Relaxed surfaces of TaMn2Pt9 (P4/mmm)

Miller indices refer to the conventional cell with roughly a = 4.0 Å, c = 11.9 Å. A slab's termination, or an adsorbate's site, needn't be the most stable one. Unless it was free, the lattice is the bulk crystal's, which may come from another functional.

A (113) slab (8 Mn, 36 Pt and 4 Ta atoms, net moment 37.7 μB), relaxed in r2SCAN:
48
Lattice="5.567 0 0 2.7835 14.4424 0 0 0 21.7853" pbc="T T F"
Pt 5.567 11.224 7.428
Mn 2.783 1.616 7.48
Pt 5.567 1.564 7.532
Pt 1.403 3.998 7.53
Pt 4.164 3.998 7.53
Mn 5.567 6.377 7.453
Pt 4.185 8.884 7.452
Pt 6.949 8.884 7.452
Pt 4.139 13.625 7.516
Pt 6.995 13.625 7.516
Pt 2.783 6.383 7.554
Ta 2.783 11.265 7.631
Ta 5.567 9.622 9.592
Mn 5.567 0.015 9.741
Mn 2.783 4.755 9.697
Pt 1.393 2.388 9.777
Pt 4.174 2.388 9.777
Pt 5.567 4.826 9.769
Pt 4.177 7.254 9.776
Pt 6.957 7.254 9.776
Pt 2.783 9.614 9.768
Pt 4.185 12 9.766
Pt 6.948 12 9.766
Pt 5.567 14.422 9.77
Pt 1.393 0.788 12.009
Pt 4.174 0.788 12.009
Pt 2.783 3.197 12.015
Mn 5.567 3.162 12.044
Pt 1.402 5.619 12.019
Pt 4.165 5.619 12.019
Pt 5.567 8.005 12.017
Pt 4.174 10.365 12.009
Pt 6.96 10.365 12.009
Pt 2.783 12.793 12.016
Mn 5.567 12.864 12.089
Ta 2.783 7.997 12.194
Ta 5.567 6.354 14.155
Pt 5.567 11.236 14.231
Mn 2.783 1.561 14.305
Pt 5.567 1.613 14.253
Pt 1.356 3.994 14.269
Pt 4.211 3.994 14.269
Pt 4.166 8.735 14.333
Pt 6.968 8.735 14.333
Mn 2.783 11.242 14.332
Pt 4.187 13.621 14.255
Pt 6.947 13.621 14.255
Pt 2.783 6.395 14.357

A (113) slab with O added as an adsorbate (16 Mn, 1 O, 72 Pt and 8 Ta atoms, net moment 76 μB), relaxed in r2SCAN with the first 48 atoms held:
97
Lattice="11.1339 0 0 2.7835 14.4424 0 0 0 21.7853" pbc="T T F"
Mn 2.783 1.616 6.23
Mn 8.35 1.616 6.23
Mn 5.567 6.377 6.203
Mn 11.134 6.377 6.203
Pt 4.185 8.884 6.202
Pt 6.949 8.884 6.202
Pt 9.752 8.884 6.202
Pt 12.516 8.884 6.202
Pt 5.567 11.224 6.178
Pt 11.134 11.224 6.178
Pt 5.567 1.564 6.282
Pt 11.134 1.564 6.282
Pt 1.403 3.998 6.28
Pt 4.164 3.998 6.28
Pt 6.97 3.998 6.28
Pt 9.731 3.998 6.28
Pt 2.783 6.383 6.304
Pt 8.35 6.383 6.304
Pt 4.139 13.625 6.266
Pt 6.995 13.625 6.266
Pt 9.706 13.625 6.266
Pt 12.562 13.625 6.266
Ta 2.783 11.265 6.381
Ta 8.35 11.265 6.381
Ta 5.567 9.622 8.342
Ta 11.134 9.622 8.342
Mn 2.783 4.755 8.447
Mn 8.35 4.755 8.447
Mn 5.567 0.015 8.491
Mn 11.134 0.015 8.491
Pt 1.393 2.388 8.527
Pt 4.174 2.388 8.527
Pt 6.96 2.388 8.527
Pt 9.741 2.388 8.527
Pt 5.567 4.826 8.519
Pt 11.134 4.826 8.519
Pt 4.177 7.254 8.526
Pt 6.957 7.254 8.526
Pt 9.744 7.254 8.526
Pt 12.524 7.254 8.526
Pt 2.783 9.614 8.518
Pt 8.35 9.614 8.518
Pt 4.185 12 8.516
Pt 6.948 12 8.516
Pt 9.752 12 8.516
Pt 12.515 12 8.516
Pt 5.567 14.422 8.52
Pt 11.134 14.422 8.52
Pt 5.565 8.01 10.734
Pt 1.391 0.786 10.755
Pt 4.171 0.787 10.752
Pt 6.961 0.785 10.752
Pt 9.739 0.784 10.757
Pt 2.782 3.198 10.755
Mn 5.566 3.169 10.778
Pt 8.349 3.197 10.756
Mn 11.132 3.159 10.788
Pt 1.404 5.614 10.763
Pt 4.18 5.621 10.761
Pt 6.952 5.622 10.761
Pt 9.728 5.613 10.764
Pt 11.131 8.002 10.76
Pt 4.172 10.371 10.76
Pt 6.959 10.371 10.759
Pt 9.74 10.366 10.754
Pt 12.525 10.365 10.753
Pt 2.781 12.792 10.769
Pt 8.349 12.794 10.766
Mn 5.565 12.864 10.835
Mn 11.133 12.856 10.836
Ta 2.803 7.982 10.924
Ta 8.328 7.982 10.924
Ta 11.132 6.357 12.902
Pt 5.566 1.595 12.982
Pt 11.131 1.607 12.999
Pt 1.352 3.989 13.006
Pt 4.198 3.97 12.978
Pt 6.931 3.973 12.978
Pt 9.776 3.987 13.006
Pt 5.565 11.235 12.976
Pt 11.133 11.227 12.978
Pt 4.186 13.62 13.003
Pt 6.942 13.618 13.002
Pt 9.757 13.617 13.003
Pt 12.509 13.616 13.005
Mn 2.779 1.557 13.056
Mn 8.351 1.557 13.056
Pt 2.769 6.396 13.067
Pt 8.364 6.397 13.067
Pt 4.154 8.75 13.059
Pt 6.974 8.748 13.06
Pt 9.734 8.741 13.063
Pt 12.528 8.739 13.063
Mn 2.781 11.236 13.086
Mn 8.35 11.237 13.084
Ta 5.564 6.366 13.466
O 5.562 6.241 15.175

A (113) slab (16 Mn, 72 Pt and 8 Ta atoms, net moment 75.7 μB), relaxed in r2SCAN with the first 48 atoms held:
96
Lattice="11.1339 0 0 2.7835 14.4424 0 0 0 21.7853" pbc="T T F"
Mn 2.783 1.616 6.23
Mn 8.35 1.616 6.23
Mn 5.567 6.377 6.203
Mn 11.134 6.377 6.203
Pt 4.185 8.884 6.202
Pt 6.949 8.884 6.202
Pt 9.752 8.884 6.202
Pt 12.516 8.884 6.202
Pt 5.567 11.224 6.178
Pt 11.134 11.224 6.178
Pt 5.567 1.564 6.282
Pt 11.134 1.564 6.282
Pt 1.403 3.998 6.28
Pt 4.164 3.998 6.28
Pt 6.97 3.998 6.28
Pt 9.731 3.998 6.28
Pt 2.783 6.383 6.304
Pt 8.35 6.383 6.304
Pt 4.139 13.625 6.266
Pt 6.995 13.625 6.266
Pt 9.706 13.625 6.266
Pt 12.562 13.625 6.266
Ta 2.783 11.265 6.381
Ta 8.35 11.265 6.381
Ta 5.567 9.622 8.342
Ta 11.134 9.622 8.342
Mn 2.783 4.755 8.447
Mn 8.35 4.755 8.447
Mn 5.567 0.015 8.491
Mn 11.134 0.015 8.491
Pt 1.393 2.388 8.527
Pt 4.174 2.388 8.527
Pt 6.96 2.388 8.527
Pt 9.741 2.388 8.527
Pt 5.567 4.826 8.519
Pt 11.134 4.826 8.519
Pt 4.177 7.254 8.526
Pt 6.957 7.254 8.526
Pt 9.744 7.254 8.526
Pt 12.524 7.254 8.526
Pt 2.783 9.614 8.518
Pt 8.35 9.614 8.518
Pt 4.185 12 8.516
Pt 6.948 12 8.516
Pt 9.752 12 8.516
Pt 12.515 12 8.516
Pt 5.567 14.422 8.52
Pt 11.134 14.422 8.52
Pt 1.392 0.787 10.757
Pt 4.173 0.787 10.758
Pt 6.959 0.787 10.757
Pt 9.74 0.787 10.757
Pt 2.783 3.196 10.763
Mn 5.566 3.161 10.795
Pt 8.349 3.195 10.763
Mn 11.133 3.162 10.794
Pt 1.401 5.618 10.768
Pt 4.166 5.617 10.771
Pt 6.966 5.618 10.771
Pt 9.73 5.617 10.768
Pt 5.565 8.003 10.767
Pt 11.132 8.003 10.766
Pt 4.172 10.363 10.761
Pt 6.959 10.362 10.76
Pt 9.739 10.364 10.761
Pt 12.526 10.362 10.76
Pt 2.782 12.792 10.766
Pt 8.349 12.791 10.766
Mn 5.566 12.861 10.837
Mn 11.133 12.861 10.838
Ta 2.782 7.994 10.945
Ta 8.349 7.995 10.945
Ta 5.566 6.349 12.906
Ta 11.132 6.35 12.904
Pt 5.566 1.609 13.001
Pt 11.133 1.609 13.001
Pt 1.354 3.991 13.019
Pt 4.21 3.989 13.02
Pt 6.921 3.991 13.02
Pt 9.777 3.989 13.018
Pt 5.566 11.231 12.981
Pt 11.133 11.232 12.98
Pt 4.186 13.618 13.003
Pt 6.944 13.617 13.003
Pt 9.754 13.618 13.003
Pt 12.511 13.617 13.004
Mn 2.782 1.558 13.054
Mn 8.349 1.558 13.054
Pt 2.782 6.39 13.106
Pt 8.352 6.39 13.106
Pt 4.164 8.732 13.082
Pt 6.966 8.729 13.083
Pt 9.732 8.732 13.082
Pt 12.532 8.73 13.082
Mn 2.782 11.237 13.083
Mn 8.349 11.237 13.083

A (113) slab with CO added as an adsorbate (1 C, 16 Mn, 1 O, 72 Pt and 8 Ta atoms, net moment 75.7 μB), relaxed in r2SCAN with the first 48 atoms held:
98
Lattice="11.1339 0 0 2.7835 14.4424 0 0 0 21.7853" pbc="T T F"
Mn 2.783 1.616 6.23
Mn 8.35 1.616 6.23
Mn 5.567 6.377 6.203
Mn 11.134 6.377 6.203
Pt 4.185 8.884 6.202
Pt 6.949 8.884 6.202
Pt 9.752 8.884 6.202
Pt 12.516 8.884 6.202
Pt 5.567 11.224 6.178
Pt 11.134 11.224 6.178
Pt 5.567 1.564 6.282
Pt 11.134 1.564 6.282
Pt 1.403 3.998 6.28
Pt 4.164 3.998 6.28
Pt 6.97 3.998 6.28
Pt 9.731 3.998 6.28
Pt 2.783 6.383 6.304
Pt 8.35 6.383 6.304
Pt 4.139 13.625 6.266
Pt 6.995 13.625 6.266
Pt 9.706 13.625 6.266
Pt 12.562 13.625 6.266
Ta 2.783 11.265 6.381
Ta 8.35 11.265 6.381
Ta 5.567 9.622 8.342
Ta 11.134 9.622 8.342
Mn 2.783 4.755 8.447
Mn 8.35 4.755 8.447
Mn 5.567 0.015 8.491
Mn 11.134 0.015 8.491
Pt 1.393 2.388 8.527
Pt 4.174 2.388 8.527
Pt 6.96 2.388 8.527
Pt 9.741 2.388 8.527
Pt 5.567 4.826 8.519
Pt 11.134 4.826 8.519
Pt 4.177 7.254 8.526
Pt 6.957 7.254 8.526
Pt 9.744 7.254 8.526
Pt 12.524 7.254 8.526
Pt 2.783 9.614 8.518
Pt 8.35 9.614 8.518
Pt 4.185 12 8.516
Pt 6.948 12 8.516
Pt 9.752 12 8.516
Pt 12.515 12 8.516
Pt 5.567 14.422 8.52
Pt 11.134 14.422 8.52
Pt 1.386 0.786 10.758
Pt 4.168 0.766 10.777
Pt 6.953 0.785 10.758
Pt 9.732 0.789 10.754
Pt 2.784 3.188 10.764
Mn 5.56 3.154 10.793
Pt 8.348 3.197 10.76
Mn 11.133 3.164 10.791
Pt 1.402 5.62 10.767
Pt 4.163 5.615 10.765
Pt 6.966 5.616 10.767
Pt 9.731 5.619 10.767
Pt 5.564 8.007 10.767
Pt 11.132 8.004 10.763
Pt 4.181 10.38 10.776
Pt 6.95 10.373 10.768
Pt 9.734 10.367 10.759
Pt 12.532 10.361 10.757
Pt 2.777 12.796 10.766
Pt 8.33 12.799 10.78
Mn 11.126 12.86 10.833
Ta 2.785 8 10.942
Ta 8.346 7.999 10.941
Mn 5.56 12.861 10.863
Ta 5.564 6.341 12.901
Ta 11.132 6.345 12.901
Mn 2.768 1.574 13.048
Pt 5.555 1.6 13.005
Pt 11.115 1.619 12.996
Pt 1.349 3.995 13.018
Pt 4.205 3.987 13.017
Pt 6.918 3.981 13.016
Pt 9.77 3.989 13.017
Pt 11.136 11.228 12.976
Pt 4.132 13.64 13.014
Pt 9.761 13.617 13.001
Pt 12.489 13.625 13.001
Mn 8.34 1.562 13.053
Pt 2.787 6.392 13.104
Pt 8.348 6.385 13.103
Pt 4.162 8.729 13.084
Pt 6.97 8.716 13.084
Pt 9.731 8.726 13.079
Pt 12.531 8.726 13.081
Mn 2.759 11.233 13.079
Pt 5.541 11.214 13.086
Mn 8.397 11.207 13.051
Pt 6.933 13.624 13.125
C 6.121 12.455 14.569
O 6.096 12.471 15.738

A (113) slab with H added as an adsorbate (1 H, 16 Mn, 72 Pt and 8 Ta atoms, net moment 75.5 μB), relaxed in r2SCAN with the first 48 atoms held:
97
Lattice="11.1339 0 0 2.7835 14.4424 0 0 0 21.7853" pbc="T T F"
Mn 2.783 1.616 6.23
Mn 8.35 1.616 6.23
Mn 5.567 6.377 6.203
Mn 11.134 6.377 6.203
Pt 4.185 8.884 6.202
Pt 6.949 8.884 6.202
Pt 9.752 8.884 6.202
Pt 12.516 8.884 6.202
Pt 5.567 11.224 6.178
Pt 11.134 11.224 6.178
Pt 5.567 1.564 6.282
Pt 11.134 1.564 6.282
Pt 1.403 3.998 6.28
Pt 4.164 3.998 6.28
Pt 6.97 3.998 6.28
Pt 9.731 3.998 6.28
Pt 2.783 6.383 6.304
Pt 8.35 6.383 6.304
Pt 4.139 13.625 6.266
Pt 6.995 13.625 6.266
Pt 9.706 13.625 6.266
Pt 12.562 13.625 6.266
Ta 2.783 11.265 6.381
Ta 8.35 11.265 6.381
Ta 5.567 9.622 8.342
Ta 11.134 9.622 8.342
Mn 2.783 4.755 8.447
Mn 8.35 4.755 8.447
Mn 5.567 0.015 8.491
Mn 11.134 0.015 8.491
Pt 1.393 2.388 8.527
Pt 4.174 2.388 8.527
Pt 6.96 2.388 8.527
Pt 9.741 2.388 8.527
Pt 5.567 4.826 8.519
Pt 11.134 4.826 8.519
Pt 4.177 7.254 8.526
Pt 6.957 7.254 8.526
Pt 9.744 7.254 8.526
Pt 12.524 7.254 8.526
Pt 2.783 9.614 8.518
Pt 8.35 9.614 8.518
Pt 4.185 12 8.516
Pt 6.948 12 8.516
Pt 9.752 12 8.516
Pt 12.515 12 8.516
Pt 5.567 14.422 8.52
Pt 11.134 14.422 8.52
Pt 1.389 0.786 10.756
Pt 4.171 0.776 10.769
Pt 6.958 0.785 10.756
Pt 9.737 0.788 10.755
Pt 2.784 3.192 10.764
Mn 5.563 3.158 10.793
Pt 8.35 3.196 10.762
Mn 11.134 3.162 10.793
Pt 1.401 5.619 10.767
Pt 4.163 5.615 10.766
Pt 6.967 5.617 10.768
Pt 9.731 5.617 10.767
Pt 5.563 8.003 10.765
Pt 11.13 8.005 10.764
Pt 4.175 10.372 10.77
Pt 6.952 10.365 10.759
Pt 9.733 10.367 10.762
Pt 12.527 10.362 10.76
Pt 2.78 12.793 10.765
Pt 8.342 12.798 10.769
Mn 11.131 12.859 10.835
Ta 2.783 7.998 10.943
Ta 8.348 7.997 10.944
Mn 5.566 12.858 10.859
Ta 5.563 6.343 12.902
Ta 11.132 6.349 12.902
Pt 5.565 1.605 12.996
Pt 11.125 1.614 12.998
Pt 1.352 3.993 13.019
Pt 4.209 3.988 13.018
Pt 6.922 3.986 13.018
Pt 9.774 3.99 13.019
Pt 5.534 11.218 13.029
Pt 11.13 11.23 12.981
Pt 4.156 13.629 13.006
Pt 9.765 13.622 13
Pt 12.502 13.621 13.003
Mn 2.773 1.563 13.052
Mn 8.346 1.563 13.054
Pt 2.785 6.39 13.105
Pt 8.352 6.388 13.105
Pt 4.163 8.729 13.078
Pt 6.966 8.718 13.082
Pt 9.73 8.731 13.082
Pt 12.53 8.727 13.081
Mn 2.773 11.238 13.083
Mn 8.363 11.229 13.069
Pt 6.93 13.638 13.054
H 6.476 12.262 14.091

A (113) slab with H added as an adsorbate (1 H, 16 Mn, 72 Pt and 8 Ta atoms, net moment 75.5 μB), relaxed in r2SCAN with the first 48 atoms held:
97
Lattice="11.1339 0 0 2.7835 14.4424 0 0 0 21.7853" pbc="T T F"
Mn 2.783 1.616 6.23
Mn 8.35 1.616 6.23
Mn 5.567 6.377 6.203
Mn 11.134 6.377 6.203
Pt 4.185 8.884 6.202
Pt 6.949 8.884 6.202
Pt 9.752 8.884 6.202
Pt 12.516 8.884 6.202
Pt 5.567 11.224 6.178
Pt 11.134 11.224 6.178
Pt 5.567 1.564 6.282
Pt 11.134 1.564 6.282
Pt 1.403 3.998 6.28
Pt 4.164 3.998 6.28
Pt 6.97 3.998 6.28
Pt 9.731 3.998 6.28
Pt 2.783 6.383 6.304
Pt 8.35 6.383 6.304
Pt 4.139 13.625 6.266
Pt 6.995 13.625 6.266
Pt 9.706 13.625 6.266
Pt 12.562 13.625 6.266
Ta 2.783 11.265 6.381
Ta 8.35 11.265 6.381
Ta 5.567 9.622 8.342
Ta 11.134 9.622 8.342
Mn 2.783 4.755 8.447
Mn 8.35 4.755 8.447
Mn 5.567 0.015 8.491
Mn 11.134 0.015 8.491
Pt 1.393 2.388 8.527
Pt 4.174 2.388 8.527
Pt 6.96 2.388 8.527
Pt 9.741 2.388 8.527
Pt 5.567 4.826 8.519
Pt 11.134 4.826 8.519
Pt 4.177 7.254 8.526
Pt 6.957 7.254 8.526
Pt 9.744 7.254 8.526
Pt 12.524 7.254 8.526
Pt 2.783 9.614 8.518
Pt 8.35 9.614 8.518
Pt 4.185 12 8.516
Pt 6.948 12 8.516
Pt 9.752 12 8.516
Pt 12.515 12 8.516
Pt 5.567 14.422 8.52
Pt 11.134 14.422 8.52
Pt 1.39 0.779 10.762
Pt 4.175 0.779 10.763
Pt 6.96 0.787 10.753
Pt 9.739 0.787 10.754
Pt 2.783 3.189 10.765
Mn 5.564 3.159 10.794
Pt 8.35 3.196 10.762
Mn 11.135 3.16 10.793
Pt 1.401 5.616 10.767
Pt 4.163 5.614 10.767
Pt 6.968 5.615 10.767
Pt 9.731 5.616 10.767
Pt 5.565 8 10.764
Pt 11.132 8.003 10.764
Pt 4.177 10.364 10.762
Pt 6.955 10.363 10.762
Pt 9.736 10.365 10.76
Pt 12.529 10.364 10.76
Pt 2.788 12.794 10.771
Pt 8.343 12.795 10.771
Mn 11.133 12.858 10.835
Ta 2.783 7.997 10.944
Ta 8.349 7.997 10.943
Mn 5.566 12.861 10.868
Ta 5.566 6.343 12.902
Ta 11.132 6.347 12.902
Mn 2.781 1.564 13.047
Pt 5.572 1.608 12.996
Pt 11.128 1.609 12.995
Pt 1.353 3.989 13.019
Pt 4.21 3.987 13.02
Pt 6.924 3.988 13.02
Pt 9.775 3.988 13.019
Pt 5.564 11.206 13.026
Pt 11.133 11.23 12.979
Pt 9.759 13.622 12.996
Pt 12.505 13.621 12.997
Mn 8.35 1.56 13.051
Pt 2.783 6.386 13.105
Pt 8.351 6.389 13.105
Pt 4.164 8.723 13.08
Pt 6.966 8.722 13.08
Pt 9.732 8.729 13.081
Pt 12.532 8.726 13.082
Mn 2.774 11.23 13.078
Mn 8.357 11.23 13.078
Pt 4.167 13.622 13.057
Pt 6.961 13.622 13.06
H 5.576 12.8 13.987

A (113) slab with H added as an adsorbate (1 H, 16 Mn, 72 Pt and 8 Ta atoms, net moment 75.7 μB), relaxed in r2SCAN with the first 48 atoms held:
97
Lattice="11.1339 0 0 2.7835 14.4424 0 0 0 21.7853" pbc="T T F"
Mn 2.783 1.616 6.23
Mn 8.35 1.616 6.23
Mn 5.567 6.377 6.203
Mn 11.134 6.377 6.203
Pt 4.185 8.884 6.202
Pt 6.949 8.884 6.202
Pt 9.752 8.884 6.202
Pt 12.516 8.884 6.202
Pt 5.567 11.224 6.178
Pt 11.134 11.224 6.178
Pt 5.567 1.564 6.282
Pt 11.134 1.564 6.282
Pt 1.403 3.998 6.28
Pt 4.164 3.998 6.28
Pt 6.97 3.998 6.28
Pt 9.731 3.998 6.28
Pt 2.783 6.383 6.304
Pt 8.35 6.383 6.304
Pt 4.139 13.625 6.266
Pt 6.995 13.625 6.266
Pt 9.706 13.625 6.266
Pt 12.562 13.625 6.266
Ta 2.783 11.265 6.381
Ta 8.35 11.265 6.381
Ta 5.567 9.622 8.342
Ta 11.134 9.622 8.342
Mn 2.783 4.755 8.447
Mn 8.35 4.755 8.447
Mn 5.567 0.015 8.491
Mn 11.134 0.015 8.491
Pt 1.393 2.388 8.527
Pt 4.174 2.388 8.527
Pt 6.96 2.388 8.527
Pt 9.741 2.388 8.527
Pt 5.567 4.826 8.519
Pt 11.134 4.826 8.519
Pt 4.177 7.254 8.526
Pt 6.957 7.254 8.526
Pt 9.744 7.254 8.526
Pt 12.524 7.254 8.526
Pt 2.783 9.614 8.518
Pt 8.35 9.614 8.518
Pt 4.185 12 8.516
Pt 6.948 12 8.516
Pt 9.752 12 8.516
Pt 12.515 12 8.516
Pt 5.567 14.422 8.52
Pt 11.134 14.422 8.52
Pt 1.391 0.79 10.758
Pt 4.174 0.789 10.759
Pt 6.961 0.789 10.756
Pt 9.738 0.789 10.757
Pt 2.783 3.199 10.761
Mn 5.566 3.166 10.794
Pt 8.349 3.2 10.763
Mn 11.133 3.166 10.793
Pt 1.402 5.624 10.767
Pt 4.165 5.623 10.767
Pt 6.967 5.624 10.767
Pt 9.731 5.623 10.767
Pt 5.566 8.018 10.767
Pt 11.133 8.011 10.762
Pt 4.187 10.391 10.765
Pt 6.946 10.392 10.768
Pt 9.731 10.368 10.763
Pt 12.536 10.367 10.763
Pt 2.781 12.799 10.768
Pt 8.351 12.799 10.768
Mn 5.567 12.861 10.844
Mn 11.133 12.863 10.836
Ta 2.786 8.005 10.944
Ta 8.348 8.005 10.943
Ta 5.566 6.354 12.902
Ta 11.132 6.353 12.901
Pt 5.573 1.614 12.999
Pt 11.128 1.615 12.998
Pt 1.355 3.995 13.016
Pt 4.21 3.994 13.017
Pt 6.921 3.997 13.018
Pt 9.777 3.994 13.018
Pt 11.134 11.234 12.977
Pt 4.196 13.638 12.999
Pt 6.937 13.636 12.999
Pt 9.758 13.621 13.004
Pt 12.507 13.62 13.004
Mn 2.783 1.569 13.055
Mn 8.35 1.563 13.054
Pt 2.782 6.393 13.105
Pt 8.353 6.393 13.105
Pt 4.161 8.731 13.081
Pt 6.971 8.73 13.08
Pt 9.735 8.734 13.082
Pt 12.531 8.733 13.083
Mn 2.788 11.241 13.088
Pt 5.565 11.213 13.066
Mn 8.344 11.24 13.088
H 5.534 11.532 14.601

A (113) slab with C added as an adsorbate (1 C, 16 Mn, 72 Pt and 8 Ta atoms, net moment 76 μB), relaxed in r2SCAN with the first 48 atoms held:
97
Lattice="11.1339 0 0 2.7835 14.4424 0 0 0 21.7853" pbc="T T F"
Mn 2.783 1.616 6.23
Mn 8.35 1.616 6.23
Mn 5.567 6.377 6.203
Mn 11.134 6.377 6.203
Pt 4.185 8.884 6.202
Pt 6.949 8.884 6.202
Pt 9.752 8.884 6.202
Pt 12.516 8.884 6.202
Pt 5.567 11.224 6.178
Pt 11.134 11.224 6.178
Pt 5.567 1.564 6.282
Pt 11.134 1.564 6.282
Pt 1.403 3.998 6.28
Pt 4.164 3.998 6.28
Pt 6.97 3.998 6.28
Pt 9.731 3.998 6.28
Pt 2.783 6.383 6.304
Pt 8.35 6.383 6.304
Pt 4.139 13.625 6.266
Pt 6.995 13.625 6.266
Pt 9.706 13.625 6.266
Pt 12.562 13.625 6.266
Ta 2.783 11.265 6.381
Ta 8.35 11.265 6.381
Ta 5.567 9.622 8.342
Ta 11.134 9.622 8.342
Mn 2.783 4.755 8.447
Mn 8.35 4.755 8.447
Mn 5.567 0.015 8.491
Mn 11.134 0.015 8.491
Pt 1.393 2.388 8.527
Pt 4.174 2.388 8.527
Pt 6.96 2.388 8.527
Pt 9.741 2.388 8.527
Pt 5.567 4.826 8.519
Pt 11.134 4.826 8.519
Pt 4.177 7.254 8.526
Pt 6.957 7.254 8.526
Pt 9.744 7.254 8.526
Pt 12.524 7.254 8.526
Pt 2.783 9.614 8.518
Pt 8.35 9.614 8.518
Pt 4.185 12 8.516
Pt 6.948 12 8.516
Pt 9.752 12 8.516
Pt 12.515 12 8.516
Pt 5.567 14.422 8.52
Pt 11.134 14.422 8.52
Pt 1.39 0.776 10.77
Pt 4.173 0.777 10.771
Pt 6.956 0.788 10.758
Pt 9.74 0.788 10.759
Pt 2.782 3.192 10.762
Mn 5.564 3.161 10.794
Pt 8.349 3.198 10.76
Mn 11.135 3.162 10.792
Pt 1.401 5.617 10.765
Pt 4.163 5.617 10.765
Pt 6.968 5.617 10.766
Pt 9.732 5.617 10.764
Pt 5.565 8.002 10.765
Pt 11.133 8.001 10.763
Pt 4.18 10.367 10.774
Pt 6.953 10.368 10.773
Pt 9.738 10.365 10.756
Pt 12.528 10.363 10.757
Pt 2.797 12.794 10.783
Pt 8.334 12.795 10.783
Mn 5.566 12.863 10.839
Mn 11.133 12.864 10.831
Ta 2.784 7.997 10.942
Ta 8.348 7.996 10.94
Ta 5.568 6.336 12.902
Ta 11.129 6.344 12.901
Mn 2.782 1.63 13.025
Pt 5.594 1.637 13.01
Pt 11.106 1.637 13.008
Pt 1.347 3.996 13.021
Pt 4.215 3.997 13.022
Pt 6.929 3.998 13.023
Pt 9.77 3.996 13.02
Pt 11.133 11.228 12.98
Pt 9.781 13.621 13.01
Pt 12.481 13.621 13.01
Mn 8.35 1.566 13.059
Pt 2.773 6.383 13.102
Pt 8.358 6.388 13.104
Pt 4.161 8.696 13.1
Pt 6.972 8.698 13.098
Pt 9.734 8.726 13.079
Pt 12.533 8.723 13.081
Pt 5.568 11.117 13.084
Mn 2.715 11.196 13.062
Mn 8.417 11.198 13.064
Pt 4.094 13.661 13.095
Pt 7.033 13.66 13.095
C 5.563 12.807 13.96

A (113) slab with C added as an adsorbate (1 C, 16 Mn, 72 Pt and 8 Ta atoms, net moment 74.5 μB), relaxed in r2SCAN with the first 48 atoms held:
97
Lattice="11.1339 0 0 2.7835 14.4424 0 0 0 21.7853" pbc="T T F"
Mn 2.783 1.616 6.23
Mn 8.35 1.616 6.23
Mn 5.567 6.377 6.203
Mn 11.134 6.377 6.203
Pt 4.185 8.884 6.202
Pt 6.949 8.884 6.202
Pt 9.752 8.884 6.202
Pt 12.516 8.884 6.202
Pt 5.567 11.224 6.178
Pt 11.134 11.224 6.178
Pt 5.567 1.564 6.282
Pt 11.134 1.564 6.282
Pt 1.403 3.998 6.28
Pt 4.164 3.998 6.28
Pt 6.97 3.998 6.28
Pt 9.731 3.998 6.28
Pt 2.783 6.383 6.304
Pt 8.35 6.383 6.304
Pt 4.139 13.625 6.266
Pt 6.995 13.625 6.266
Pt 9.706 13.625 6.266
Pt 12.562 13.625 6.266
Ta 2.783 11.265 6.381
Ta 8.35 11.265 6.381
Ta 5.567 9.622 8.342
Ta 11.134 9.622 8.342
Mn 2.783 4.755 8.447
Mn 8.35 4.755 8.447
Mn 5.567 0.015 8.491
Mn 11.134 0.015 8.491
Pt 1.393 2.388 8.527
Pt 4.174 2.388 8.527
Pt 6.96 2.388 8.527
Pt 9.741 2.388 8.527
Pt 5.567 4.826 8.519
Pt 11.134 4.826 8.519
Pt 4.177 7.254 8.526
Pt 6.957 7.254 8.526
Pt 9.744 7.254 8.526
Pt 12.524 7.254 8.526
Pt 2.783 9.614 8.518
Pt 8.35 9.614 8.518
Pt 4.185 12 8.516
Pt 6.948 12 8.516
Pt 9.752 12 8.516
Pt 12.515 12 8.516
Pt 5.567 14.422 8.52
Pt 11.134 14.422 8.52
Pt 1.403 0.756 10.788
Pt 4.176 0.789 10.754
Pt 6.956 0.789 10.754
Pt 9.73 0.756 10.789
Pt 2.777 3.19 10.766
Mn 5.567 3.162 10.795
Pt 8.357 3.189 10.766
Mn 11.133 3.154 10.785
Pt 1.401 5.616 10.765
Pt 4.164 5.615 10.768
Pt 6.97 5.615 10.766
Pt 9.73 5.615 10.762
Pt 5.563 7.999 10.762
Pt 11.135 8.001 10.761
Pt 4.171 10.369 10.769
Pt 6.957 10.357 10.752
Pt 9.742 10.358 10.752
Pt 12.53 10.369 10.77
Pt 2.783 12.802 10.763
Mn 5.571 12.849 10.837
Pt 8.349 12.789 10.767
Mn 11.129 12.849 10.836
Ta 2.783 7.996 10.944
Ta 8.35 7.992 10.94
Ta 5.57 6.343 12.902
Ta 11.128 6.35 12.9
Pt 5.568 1.622 12.995
Pt 11.133 1.678 12.99
Pt 1.359 4.013 13.024
Pt 4.211 3.999 13.023
Pt 6.922 4.002 13.023
Pt 9.774 4.013 13.024
Pt 5.608 11.214 12.979
Pt 11.091 11.214 12.978
Pt 6.957 13.618 12.995
Pt 9.743 13.619 12.994
Mn 2.802 1.6 13.067
Mn 8.332 1.599 13.067
Pt 2.784 6.39 13.109
Pt 8.351 6.395 13.109
Pt 4.171 8.72 13.083
Pt 6.965 8.722 13.08
Pt 9.732 8.725 13.08
Pt 12.529 8.72 13.085
Mn 2.783 11.095 13.1
Mn 8.349 11.242 13.086
Pt 4.253 13.675 13.096
Pt 12.447 13.671 13.096
C 2.785 12.861 13.974
